Relaxed structures from a DFT study of atomic O adsorbed on Mo(110) precovered with 7.1 N per nm²

They can include metastable forms and reference structures, such as a clean host or a free molecule. Learned potentials proposed many of the starting structures, and made any amorphous part.

A slab (Mo64N8O), relaxed in rev-vdW-DF2 with the first 32 atoms held:
73
Lattice="10.9074 0 0 -3.6358 10.2836 0 0 0 20" pbc="T T F"
Mo 0 0 6
Mo 2.727 0 6
Mo 5.454 0 6
Mo 8.181 0 6
Mo -0.909 2.571 6
Mo 1.818 2.571 6
Mo 4.545 2.571 6
Mo 7.272 2.571 6
Mo -1.818 5.142 6
Mo 0.909 5.142 6
Mo 3.636 5.142 6
Mo 6.363 5.142 6
Mo -2.727 7.713 6
Mo 0 7.713 6
Mo 2.727 7.713 6
Mo 5.454 7.713 6
Mo 0.909 1.285 8.226
Mo 3.636 1.285 8.226
Mo 6.363 1.285 8.226
Mo 9.089 1.285 8.226
Mo 0 3.856 8.226
Mo 2.727 3.856 8.226
Mo 5.454 3.856 8.226
Mo 8.181 3.856 8.226
Mo -0.909 6.427 8.226
Mo 1.818 6.427 8.226
Mo 4.545 6.427 8.226
Mo 7.272 6.427 8.226
Mo -1.818 8.998 8.226
Mo 0.909 8.998 8.226
Mo 3.636 8.998 8.226
Mo 6.363 8.998 8.226
Mo 4.551 2.541 10.441
Mo -0.916 2.597 10.446
Mo 1.819 2.571 10.449
Mo 0.913 5.145 10.447
Mo 6.372 5.146 10.393
Mo 2.753 7.667 10.44
Mo 8.154 7.76 10.423
Mo -0.914 10.28 10.449
Mo 4.536 10.279 10.394
Mo 7.273 2.572 10.539
Mo 3.659 5.146 10.462
Mo -1.812 5.152 10.502
Mo -0.005 7.708 10.468
Mo 1.819 10.274 10.498
Mo 7.247 10.279 10.461
Mo 5.454 7.715 10.552
Mo -0.92 6.481 12.543
Mo 0.896 1.333 12.602
Mo 2.738 3.811 12.61
Mo 0.936 8.924 12.555
Mo 6.513 1.034 12.725
Mo 9.195 1.593 12.705
Mo 5.343 3.563 12.701
Mo 8.019 4.112 12.734
Mo 4.718 6.154 12.723
Mo 7.403 6.745 12.714
Mo 3.524 8.675 12.734
Mo 6.187 9.281 12.736
Mo 3.626 1.193 12.836
Mo 0.014 3.907 12.794
Mo 1.833 6.324 12.834
Mo -1.828 9.094 12.842
N 8.161 0.007 13.385
N 6.377 5.152 13.386
N 1.858 2.541 13.746
N 5.163 1.97 13.797
N 9.386 3.203 13.795
N 3.331 7.052 13.806
N 7.547 8.354 13.806
N -0.337 9.781 13.834
O 0.309 5.62 13.89

A slab (Mo64N8O), relaxed in rev-vdW-DF2 with the first 32 atoms held:
73
Lattice="10.9074 0 0 -3.6358 10.2836 0 0 0 20" pbc="T T F"
Mo 0 0 6
Mo 2.727 0 6
Mo 5.454 0 6
Mo 8.181 0 6
Mo -0.909 2.571 6
Mo 1.818 2.571 6
Mo 4.545 2.571 6
Mo 7.272 2.571 6
Mo -1.818 5.142 6
Mo 0.909 5.142 6
Mo 3.636 5.142 6
Mo 6.363 5.142 6
Mo -2.727 7.713 6
Mo 0 7.713 6
Mo 2.727 7.713 6
Mo 5.454 7.713 6
Mo 0.909 1.285 8.226
Mo 3.636 1.285 8.226
Mo 6.363 1.285 8.226
Mo 9.089 1.285 8.226
Mo 0 3.856 8.226
Mo 2.727 3.856 8.226
Mo 5.454 3.856 8.226
Mo 8.181 3.856 8.226
Mo -0.909 6.427 8.226
Mo 1.818 6.427 8.226
Mo 4.545 6.427 8.226
Mo 7.272 6.427 8.226
Mo -1.818 8.998 8.226
Mo 0.909 8.998 8.226
Mo 3.636 8.998 8.226
Mo 6.363 8.998 8.226
Mo 2.674 0.009 10.423
Mo -0.907 2.581 10.393
Mo 4.543 2.561 10.393
Mo 0.96 5.133 10.44
Mo 6.392 5.146 10.441
Mo -2.725 7.718 10.45
Mo 2.725 7.708 10.447
Mo 5.455 7.712 10.449
Mo 4.517 10.281 10.446
Mo -0.004 0.025 10.46
Mo 7.271 2.57 10.539
Mo -1.809 5.144 10.499
Mo 3.639 5.119 10.462
Mo 0.003 7.718 10.468
Mo 1.81 10.275 10.502
Mo 1.816 2.57 10.552
Mo 0.855 8.991 12.544
Mo -0.831 6.427 12.555
Mo 4.59 6.431 12.609
Mo 6.314 8.996 12.601
Mo 3.38 1.055 12.714
Mo 8.835 1.084 12.704
Mo 0.584 1.357 12.736
Mo 6.068 1.353 12.733
Mo 3.042 3.784 12.724
Mo 8.467 3.8 12.725
Mo 0.267 4.07 12.733
Mo 5.694 4.058 12.7
Mo 1.921 6.447 12.834
Mo 7.355 6.468 12.837
Mo -1.912 8.976 12.843
Mo 3.593 8.968 12.794
N 4.54 2.554 13.386
N 9.985 2.588 13.385
N 5.496 7.684 13.744
N 1.911 0.384 13.806
N 7.382 0.368 13.795
N 1.733 4.793 13.807
N 7.134 4.759 13.798
N -2.063 7.341 13.834
O 2.077 8.119 13.89

A slab (Mo64N8O), relaxed in rev-vdW-DF2 with the first 32 atoms held:
73
Lattice="10.9074 0 0 -3.6358 10.2836 0 0 0 20" pbc="T T F"
Mo 0 0 6
Mo 2.727 0 6
Mo 5.454 0 6
Mo 8.181 0 6
Mo -0.909 2.571 6
Mo 1.818 2.571 6
Mo 4.545 2.571 6
Mo 7.272 2.571 6
Mo -1.818 5.142 6
Mo 0.909 5.142 6
Mo 3.636 5.142 6
Mo 6.363 5.142 6
Mo -2.727 7.713 6
Mo 0 7.713 6
Mo 2.727 7.713 6
Mo 5.454 7.713 6
Mo 0.909 1.285 8.226
Mo 3.636 1.285 8.226
Mo 6.363 1.285 8.226
Mo 9.089 1.285 8.226
Mo 0 3.856 8.226
Mo 2.727 3.856 8.226
Mo 5.454 3.856 8.226
Mo 8.181 3.856 8.226
Mo -0.909 6.427 8.226
Mo 1.818 6.427 8.226
Mo 4.545 6.427 8.226
Mo 7.272 6.427 8.226
Mo -1.818 8.998 8.226
Mo 0.909 8.998 8.226
Mo 3.636 8.998 8.226
Mo 6.363 8.998 8.226
Mo 1.819 2.527 10.447
Mo 7.261 2.596 10.445
Mo 9.988 2.564 10.444
Mo 3.644 5.144 10.39
Mo 5.454 7.749 10.445
Mo 1.813 10.281 10.392
Mo 7.272 10.278 10.424
Mo 8.143 0.015 10.453
Mo 4.54 2.569 10.547
Mo 0.936 5.144 10.462
Mo 9.083 5.139 10.456
Mo 6.367 5.151 10.502
Mo -2.711 7.706 10.482
Mo 0.007 7.673 10.464
Mo 2.739 7.713 10.541
Mo -0.881 10.264 10.467
Mo 9.127 1.32 12.621
Mo 0.009 3.792 12.609
Mo -1.878 8.976 12.648
Mo 3.804 1.01 12.738
Mo 0.942 1.188 12.701
Mo 6.473 1.578 12.704
Mo 2.643 3.55 12.702
Mo 5.311 4.1 12.729
Mo 2.029 6.143 12.736
Mo 7.325 6.499 12.686
Mo 4.667 6.714 12.706
Mo 0.789 8.671 12.712
Mo 6.291 9.097 12.697
Mo 3.446 9.243 12.729
Mo 8.188 3.93 12.789
Mo -0.811 6.243 12.838
N 3.67 5.121 13.421
N 1.805 10.272 13.396
N -0.657 2.397 13.748
N 2.402 1.934 13.769
N 6.689 3.178 13.791
N 0.63 7.061 13.803
N 7.732 8.144 13.761
N 4.826 8.339 13.771
O 8.6 5.536 13.94

A slab (Mo64N8O), relaxed in rev-vdW-DF2 with the first 32 atoms held:
73
Lattice="10.9074 0 0 -3.6358 10.2836 0 0 0 20" pbc="T T F"
Mo 0 0 6
Mo 2.727 0 6
Mo 5.454 0 6
Mo 8.181 0 6
Mo -0.909 2.571 6
Mo 1.818 2.571 6
Mo 4.545 2.571 6
Mo 7.272 2.571 6
Mo -1.818 5.142 6
Mo 0.909 5.142 6
Mo 3.636 5.142 6
Mo 6.363 5.142 6
Mo -2.727 7.713 6
Mo 0 7.713 6
Mo 2.727 7.713 6
Mo 5.454 7.713 6
Mo 0.909 1.285 8.226
Mo 3.636 1.285 8.226
Mo 6.363 1.285 8.226
Mo 9.089 1.285 8.226
Mo 0 3.856 8.226
Mo 2.727 3.856 8.226
Mo 5.454 3.856 8.226
Mo 8.181 3.856 8.226
Mo -0.909 6.427 8.226
Mo 1.818 6.427 8.226
Mo 4.545 6.427 8.226
Mo 7.272 6.427 8.226
Mo -1.818 8.998 8.226
Mo 0.909 8.998 8.226
Mo 3.636 8.998 8.226
Mo 6.363 8.998 8.226
Mo 10.898 0.02 10.439
Mo 7.284 2.575 10.392
Mo 3.645 5.1 10.444
Mo 0 7.71 10.418
Mo 5.444 7.706 10.391
Mo 8.14 7.733 10.448
Mo 1.82 10.241 10.446
Mo -0.92 10.281 10.447
Mo -0.906 2.579 10.5
Mo 1.817 2.569 10.458
Mo 4.574 2.572 10.462
Mo 0.931 5.141 10.497
Mo 6.376 5.14 10.546
Mo -1.814 5.18 10.453
Mo 2.751 7.686 10.474
Mo 4.539 10.279 10.542
Mo 3.659 1.21 12.611
Mo -1.761 9.028 12.625
Mo 6.286 0.976 12.702
Mo 8.957 1.516 12.722
Mo 5.674 3.567 12.743
Mo 0.038 3.914 12.686
Mo 8.307 4.148 12.729
Mo 4.408 6.101 12.697
Mo 1.753 6.385 12.653
Mo -0.953 6.543 12.663
Mo 7.109 6.667 12.72
Mo 3.82 8.724 12.734
Mo 0.968 8.893 12.7
Mo 6.49 9.282 12.699
Mo 0.903 1.41 12.822
Mo 2.821 3.676 12.851
N 7.317 2.54 13.417
N 5.459 7.683 13.371
N -0.6 10.073 13.74
N 10.318 0.587 13.795
N 4.311 4.499 13.804
O 0.394 5.582 13.848
N 8.49 5.777 13.77
N 2.42 9.639 13.772
N 1.371 2.985 13.898

A slab (Mo64N8), relaxed in rev-vdW-DF2 with the first 32 atoms held:
72
Lattice="10.9074 0 0 -3.6358 10.2836 0 0 0 20" pbc="T T F"
Mo 0 0 6
Mo 2.727 0 6
Mo 5.454 0 6
Mo 8.181 0 6
Mo -0.909 2.571 6
Mo 1.818 2.571 6
Mo 4.545 2.571 6
Mo 7.272 2.571 6
Mo -1.818 5.142 6
Mo 0.909 5.142 6
Mo 3.636 5.142 6
Mo 6.363 5.142 6
Mo -2.727 7.713 6
Mo 0 7.713 6
Mo 2.727 7.713 6
Mo 5.454 7.713 6
Mo 0.909 1.285 8.226
Mo 3.636 1.285 8.226
Mo 6.363 1.285 8.226
Mo 9.089 1.285 8.226
Mo 0 3.856 8.226
Mo 2.727 3.856 8.226
Mo 5.454 3.856 8.226
Mo 8.181 3.856 8.226
Mo -0.909 6.427 8.226
Mo 1.818 6.427 8.226
Mo 4.545 6.427 8.226
Mo 7.272 6.427 8.226
Mo -1.818 8.998 8.226
Mo 0.909 8.998 8.226
Mo 3.636 8.998 8.226
Mo 6.363 8.998 8.226
Mo 4.551 2.55 10.445
Mo -0.908 2.609 10.449
Mo 0.912 5.136 10.406
Mo 6.367 5.152 10.399
Mo 2.74 7.671 10.433
Mo 8.157 7.763 10.433
Mo -0.916 10.279 10.449
Mo 4.538 10.277 10.394
Mo 10.884 -0.001 10.47
Mo 1.829 2.569 10.457
Mo 7.282 2.583 10.544
Mo 3.669 5.127 10.462
Mo 9.074 5.176 10.502
Mo -0.022 7.707 10.468
Mo 1.821 10.279 10.496
Mo 5.438 7.714 10.556
Mo 0.894 1.355 12.623
Mo 2.657 3.836 12.638
Mo 1.815 6.332 12.642
Mo -0.837 6.452 12.56
Mo 0.92 8.92 12.567
Mo 6.516 1.055 12.722
Mo 9.178 1.591 12.706
Mo 5.314 3.572 12.706
Mo -0.063 3.961 12.73
Mo 4.695 6.171 12.739
Mo 7.389 6.738 12.695
Mo 3.516 8.691 12.744
Mo 6.177 9.289 12.749
Mo 3.644 1.156 12.802
Mo 7.973 4.118 12.752
Mo -1.843 9.107 12.853
N 8.154 0.015 13.414
N 6.345 5.165 13.41
N 5.14 1.966 13.786
N 1.491 2.795 13.752
N 9.381 3.213 13.785
N 3.243 7.059 13.769
N 7.542 8.343 13.799
N -0.351 9.791 13.85
